Relaxed structures from a DFT study of the reaction O-H* + SiHCl3 → O-SiCl3* + H2 (first ligand exchange) on α-cristobalite SiO2(101) with 4.9 single silanols per nm²

They can include metastable forms, forms that only their symmetry keeps from distorting, and reference structures, such as a clean host or a free molecule. Many lattices were held, and may come from another functional. Learned potentials proposed many of the starting structures, and made any amorphous part.

A slab (3 Cl, 15 H, 64 O and 33 Si atoms), relaxed in r2SCAN+rVV10 with the first 40 atoms held:
115
Lattice="12.8567 0 0 -2.0524 12.6918 0 0 0 27.5" pbc="T T F"
H 7.08 2.814 6
H 3.353 5.987 6
H -0.375 9.16 6
H 8.755 12.333 6
H 1.73 0.184 6.474
H 10.859 3.357 6.474
H 7.132 6.53 6.474
H 3.405 9.703 6.474
O 5.86 1.102 7.332
O 2.133 4.275 7.332
O 11.262 7.448 7.332
O 7.535 10.621 7.332
Si 6.589 2.542 7.355
Si 2.862 5.715 7.355
Si -0.866 8.888 7.355
Si 8.264 12.061 7.355
Si 2.254 0.295 7.843
O 9.267 0.518 7.773
Si 11.383 3.467 7.843
O 5.539 3.691 7.773
Si 7.656 6.64 7.843
O 1.812 6.864 7.773
Si 3.929 9.813 7.843
O 10.941 10.037 7.773
O 0 2.816 7.898
O 9.129 5.989 7.898
O 5.402 9.162 7.898
O 1.675 12.335 7.898
Si 5.232 0.017 8.345
O 2.383 1.84 8.29
Si 1.505 3.19 8.345
O 11.512 5.013 8.29
Si 10.634 6.363 8.345
O 7.785 8.186 8.29
Si 6.907 9.536 8.345
O 4.058 11.358 8.29
O 7.806 2.577 8.414
O 4.078 5.75 8.414
O 0.351 8.923 8.414
O 9.481 12.096 8.414
Si 9.108 1.721 8.85
O 10.409 2.677 8.865
Si 5.378 4.891 8.854
O 6.68 5.848 8.865
Si 1.65 8.066 8.856
O 2.955 9.02 8.867
Si 10.777 11.238 8.851
O -0.773 12.189 8.867
O 5.258 0.641 9.832
O 1.536 3.834 9.822
O 10.67 7.013 9.818
O 6.914 10.16 9.835
O 5.187 4.302 10.347
O 10.543 10.666 10.343
O 8.932 1.154 10.353
O 1.444 7.512 10.361
O 0.114 2.142 11.233
O 9.182 5.355 11.202
Si 9.983 6.763 11.249
Si 4.591 0.396 11.276
Si 0.872 3.574 11.265
O 5.461 8.529 11.3
Si 6.266 9.932 11.294
O 1.746 11.675 11.263
O 3.573 1.606 11.602
O -0.164 4.766 11.598
O 8.971 7.974 11.579
O 5.272 11.166 11.625
Si 9.427 1.392 11.878
Si 5.665 4.518 11.882
Si 1.919 7.688 11.902
Si 11.053 10.848 11.868
O -0.333 10.208 12.026
O 10.888 0.766 12.138
O 7.142 3.914 12.126
O 3.39 7.068 12.112
O 9.545 2.959 12.245
O 5.775 6.085 12.246
O 2.029 9.246 12.336
O -1.659 12.409 12.265
O 5.756 0.424 12.402
Si 12.443 1.111 12.377
O 2.033 3.606 12.392
Si 8.683 4.321 12.354
O 11.136 6.758 12.385
Si 4.929 7.454 12.402
O 7.436 9.949 12.41
Si 1.188 10.624 12.367
Si 3.348 2.732 12.749
Si -0.403 5.89 12.743
Si 5.061 12.312 12.741
O 8.362 0.634 12.833
O 4.623 3.724 12.836
O 0.868 6.886 12.838
Si 8.751 9.07 12.755
O 10.022 10.07 12.843
O -0.177 1.802 13.835
O 8.909 5.028 13.808
O 1.333 11.377 13.805
O 5.077 8.066 13.894
H 0.733 1.767 14.168
O 2.996 2 14.162
H 9.811 4.977 14.157
O -0.766 5.166 14.157
H 8.709 7.388 14.233
H 5.969 8.199 14.242
O 8.444 8.314 14.161
O 4.86 11.6 14.179
H 3.357 1.115 14.298
H -0.392 4.291 14.318
H 1.731 10.889 14.537
Si 4.909 11.307 15.741
Cl 6.564 10.255 16.213
Cl 3.264 10.213 16.252
Cl 6.928 0.348 16.784

A slab (3 Cl, 15 H, 64 O and 33 Si atoms), relaxed in r2SCAN+rVV10 with the first 40 atoms held:
115
Lattice="12.8567 0 0 -2.0524 12.6918 0 0 0 27.5" pbc="T T F"
H 7.08 2.814 6
H 3.353 5.987 6
H -0.375 9.16 6
H 8.755 12.333 6
H 1.73 0.184 6.474
H 10.859 3.357 6.474
H 7.132 6.53 6.474
H 3.405 9.703 6.474
O 5.86 1.102 7.332
O 2.133 4.275 7.332
O 11.262 7.448 7.332
O 7.535 10.621 7.332
Si 6.589 2.542 7.355
Si 2.862 5.715 7.355
Si -0.866 8.888 7.355
Si 8.264 12.061 7.355
Si 2.254 0.295 7.843
O 9.267 0.518 7.773
Si 11.383 3.467 7.843
O 5.539 3.691 7.773
Si 7.656 6.64 7.843
O 1.812 6.864 7.773
Si 3.929 9.813 7.843
O 10.941 10.037 7.773
O 0 2.816 7.898
O 9.129 5.989 7.898
O 5.402 9.162 7.898
O 1.675 12.335 7.898
Si 5.232 0.017 8.345
O 2.383 1.84 8.29
Si 1.505 3.19 8.345
O 11.512 5.013 8.29
Si 10.634 6.363 8.345
O 7.785 8.186 8.29
Si 6.907 9.536 8.345
O 4.058 11.358 8.29
O 7.806 2.577 8.414
O 4.078 5.75 8.414
O 0.351 8.923 8.414
O 9.481 12.096 8.414
Si 10.777 11.239 8.845
Si 9.107 1.719 8.853
O 10.408 2.675 8.865
Si 5.378 4.893 8.854
O 6.681 5.848 8.866
Si 1.648 8.064 8.85
O 2.952 9.02 8.868
O -0.771 12.188 8.868
O 5.258 0.642 9.839
O 1.547 3.831 9.822
O 10.646 7.002 9.827
O 6.947 10.161 9.829
O 8.93 1.13 10.347
O 1.427 7.484 10.342
O 10.547 10.663 10.334
O 5.182 4.328 10.356
O 0.125 2.124 11.215
Si 4.638 0.383 11.304
Si 0.887 3.552 11.262
O 9.245 5.329 11.276
Si 10.015 6.753 11.292
O 5.496 8.498 11.265
Si 6.309 9.899 11.283
O 1.814 11.647 11.268
O -0.146 4.74 11.61
O 5.289 11.109 11.614
O 3.611 1.569 11.682
O 8.999 7.951 11.66
Si 11.085 10.846 11.845
Si 9.441 1.34 11.872
Si 5.695 4.517 11.883
Si 1.952 7.635 11.865
O 3.429 7.016 12.016
O -0.303 10.178 11.972
O 10.914 0.714 12.094
O 7.164 3.881 12.074
O 9.557 2.903 12.246
O -1.6 12.403 12.243
O 5.806 6.072 12.304
O 2.074 9.199 12.284
Si 1.221 10.562 12.302
O 5.807 0.384 12.425
Si 12.461 1.084 12.352
O 2.049 3.567 12.386
Si 8.7 4.269 12.381
O 11.207 6.765 12.385
Si 4.951 7.438 12.37
O 7.466 9.912 12.406
O 8.399 0.561 12.836
Si 3.378 2.741 12.781
O 4.66 3.721 12.842
Si -0.36 5.868 12.756
O 0.933 6.843 12.838
Si 8.805 9.088 12.808
O 10.072 10.093 12.842
Si 5.098 12.229 12.759
O -0.188 1.771 13.817
O 1.347 11.246 13.777
O 8.819 4.89 13.871
O 5.145 8.047 13.862
H 4.946 8.978 14.026
O 4.919 11.388 14.143
H 0.697 1.689 14.201
O 3.012 2.118 14.24
H 9.705 5.076 14.21
O -0.701 5.155 14.177
H -0.401 4.246 14.298
O 8.683 8.465 14.291
H 7.923 7.904 14.475
H 3.676 1.618 14.727
H 4.694 11.852 14.954
Si 1.098 11.072 15.345
Cl -0.817 11.509 15.8
Cl 1.572 9.211 15.957
Cl 2.32 12.415 16.295

A slab (3 Cl, 15 H, 64 O and 33 Si atoms), relaxed in r2SCAN+rVV10 with the first 40 atoms held:
115
Lattice="12.8567 0 0 -2.0524 12.6918 0 0 0 27.5" pbc="T T F"
H 7.08 2.814 6
H 3.353 5.987 6
H -0.375 9.16 6
H 8.755 12.333 6
H 1.73 0.184 6.474
H 10.859 3.357 6.474
H 7.132 6.53 6.474
H 3.405 9.703 6.474
O 5.86 1.102 7.332
O 2.133 4.275 7.332
O 11.262 7.448 7.332
O 7.535 10.621 7.332
Si 6.589 2.542 7.355
Si 2.862 5.715 7.355
Si -0.866 8.888 7.355
Si 8.264 12.061 7.355
Si 2.254 0.294 7.843
O 9.266 0.518 7.774
Si 11.383 3.467 7.843
O 5.539 3.691 7.774
Si 7.656 6.64 7.843
O 1.812 6.864 7.774
Si 3.929 9.813 7.843
O 10.942 10.037 7.774
O 0 2.816 7.898
O 9.129 5.989 7.898
O 5.402 9.162 7.898
O 1.675 12.335 7.898
Si 5.232 0.017 8.345
O 2.383 1.84 8.29
Si 1.505 3.19 8.345
O 11.512 5.013 8.29
Si 10.634 6.363 8.345
O 7.785 8.186 8.29
Si 6.907 9.536 8.345
O 4.058 11.358 8.29
O 7.806 2.577 8.414
O 4.078 5.75 8.414
O 0.351 8.923 8.414
O 9.48 12.096 8.414
Si 10.775 11.238 8.849
Si 9.108 1.719 8.855
O 10.409 2.676 8.865
Si 5.379 4.893 8.854
O 6.681 5.849 8.866
Si 1.652 8.065 8.852
O 2.953 9.023 8.868
O -0.772 12.187 8.869
O 5.246 0.638 9.839
O 1.525 3.831 9.824
O 10.667 7.013 9.82
O 6.93 10.184 9.82
O 1.463 7.48 10.348
O 10.532 10.659 10.337
O 8.93 1.144 10.353
O 5.193 4.326 10.357
O 9.222 5.33 11.219
O 5.469 8.519 11.223
Si 4.61 0.415 11.305
O 0.112 2.139 11.253
Si 0.868 3.572 11.27
Si 9.994 6.753 11.257
Si 6.26 9.934 11.261
O 1.729 11.708 11.287
O -0.163 4.77 11.611
O 8.964 7.948 11.595
O 5.244 11.139 11.605
O 3.61 1.635 11.652
Si 9.411 1.356 11.888
Si 5.685 4.546 11.886
Si 1.938 7.683 11.883
Si 11.036 10.837 11.863
O -0.35 10.183 12.012
O 10.884 0.741 12.133
O 7.155 3.93 12.128
O 3.415 7.09 12.133
O 9.534 2.923 12.263
O 5.803 6.113 12.261
O 2.041 9.255 12.255
Si 1.171 10.606 12.321
O -1.659 12.394 12.263
O 5.768 0.401 12.429
Si 12.435 1.095 12.384
O 2.037 3.62 12.386
Si 8.703 4.301 12.368
O 11.155 6.776 12.386
Si 4.96 7.485 12.37
O 7.423 9.94 12.385
Si -0.388 5.905 12.748
Si 8.731 9.065 12.748
O 8.354 0.586 12.832
Si 3.364 2.782 12.774
O 4.639 3.774 12.85
O 0.89 6.895 12.832
O 10.01 10.054 12.837
Si 5.057 12.245 12.783
O 8.928 5.003 13.823
O 5.168 8.187 13.827
O 1.315 11.258 13.806
O -0.188 1.763 13.851
H 0.717 1.727 14.192
O 2.981 2.139 14.215
H 9.829 4.947 14.174
O -0.752 5.207 14.174
H 6.075 8.185 14.167
O 8.374 8.339 14.161
O 4.879 11.532 14.222
H 8.724 7.451 14.307
H 4.858 10.568 14.254
H -0.318 4.375 14.394
H 3.592 1.549 14.672
Si 1.283 10.924 15.374
Cl 2.427 9.314 15.796
Cl -0.626 10.584 15.949
Cl 2.008 12.543 16.367

A slab (3 Cl, 15 H, 64 O and 33 Si atoms), relaxed in r2SCAN+rVV10 with the first 40 atoms held:
115
Lattice="12.8567 0 0 -2.0524 12.6918 0 0 0 27.5" pbc="T T F"
H 7.08 2.814 6
H 3.353 5.987 6
H -0.375 9.16 6
H 8.755 12.333 6
H 1.73 0.184 6.474
H 10.859 3.357 6.474
H 7.132 6.53 6.474
H 3.405 9.703 6.474
O 5.86 1.102 7.332
O 2.133 4.275 7.332
O 11.262 7.448 7.332
O 7.535 10.621 7.332
Si 6.589 2.542 7.355
Si 2.862 5.715 7.355
Si -0.866 8.888 7.355
Si 8.264 12.061 7.355
Si 2.254 0.295 7.843
O 9.267 0.518 7.773
Si 11.383 3.467 7.843
O 5.539 3.691 7.773
Si 7.656 6.64 7.843
O 1.812 6.864 7.773
Si 3.929 9.813 7.843
O 10.941 10.037 7.773
O 0 2.816 7.898
O 9.129 5.989 7.898
O 5.402 9.162 7.898
O 1.675 12.335 7.898
Si 5.232 0.017 8.345
O 2.383 1.84 8.29
Si 1.505 3.19 8.345
O 11.512 5.013 8.29
Si 10.634 6.363 8.345
O 7.785 8.186 8.29
Si 6.907 9.536 8.345
O 4.058 11.358 8.29
O 7.806 2.577 8.414
O 4.078 5.75 8.414
O 0.351 8.923 8.414
O 9.481 12.096 8.414
Si 9.109 1.722 8.85
O 10.409 2.678 8.864
Si 5.378 4.891 8.853
O 6.68 5.849 8.865
Si 1.65 8.065 8.855
O 2.954 9.021 8.868
Si 10.777 11.237 8.851
O -0.773 12.189 8.867
O 5.247 0.636 9.837
O 1.536 3.838 9.82
O 10.672 7.016 9.817
O 6.912 10.165 9.832
O 5.193 4.298 10.345
O 10.542 10.662 10.341
O 8.94 1.154 10.353
O 1.447 7.497 10.354
O 0.133 2.135 11.232
O 9.195 5.354 11.202
Si 4.595 0.407 11.293
Si 0.877 3.574 11.262
Si 9.991 6.764 11.252
O 5.464 8.536 11.3
Si 6.271 9.937 11.294
O 1.748 11.688 11.297
O 3.588 1.622 11.63
O -0.169 4.758 11.598
O 8.975 7.968 11.59
O 5.278 11.168 11.636
Si 9.443 1.394 11.875
Si 5.681 4.523 11.875
Si 1.929 7.675 11.892
Si 11.061 10.84 11.864
O -0.328 10.19 12.013
O 10.903 0.765 12.132
O 7.156 3.912 12.119
O 3.401 7.057 12.102
O 9.562 2.96 12.243
O 5.797 6.092 12.225
O 2.037 9.234 12.313
O -1.646 12.399 12.26
O 5.772 0.435 12.408
Si 12.46 1.103 12.375
O 2.039 3.623 12.386
Si 8.696 4.319 12.352
O 11.147 6.76 12.384
Si 4.938 7.451 12.394
O 7.448 9.956 12.402
Si 1.19 10.609 12.37
Si -0.396 5.886 12.742
Si 5.076 12.32 12.745
O 8.378 0.641 12.832
Si 3.357 2.763 12.761
O 4.639 3.745 12.84
O 0.881 6.874 12.833
Si 8.755 9.074 12.758
O 10.033 10.065 12.844
O -0.155 1.788 13.834
O 8.916 5.024 13.808
O 1.342 11.327 13.823
O 5.085 8.047 13.893
H 0.755 1.75 14.166
O 2.981 2.082 14.19
H 9.819 4.977 14.157
O -0.759 5.168 14.159
H 5.978 8.191 14.228
O 8.431 8.334 14.169
O 4.907 11.612 14.196
H -0.381 4.296 14.325
H 8.698 7.411 14.256
H 3.523 1.345 14.499
H 1.533 10.773 14.587
Si 4.494 11.735 15.731
Cl 5.525 0.775 16.054
Cl 3.307 10.168 16.244
Cl 6.136 11.714 16.9
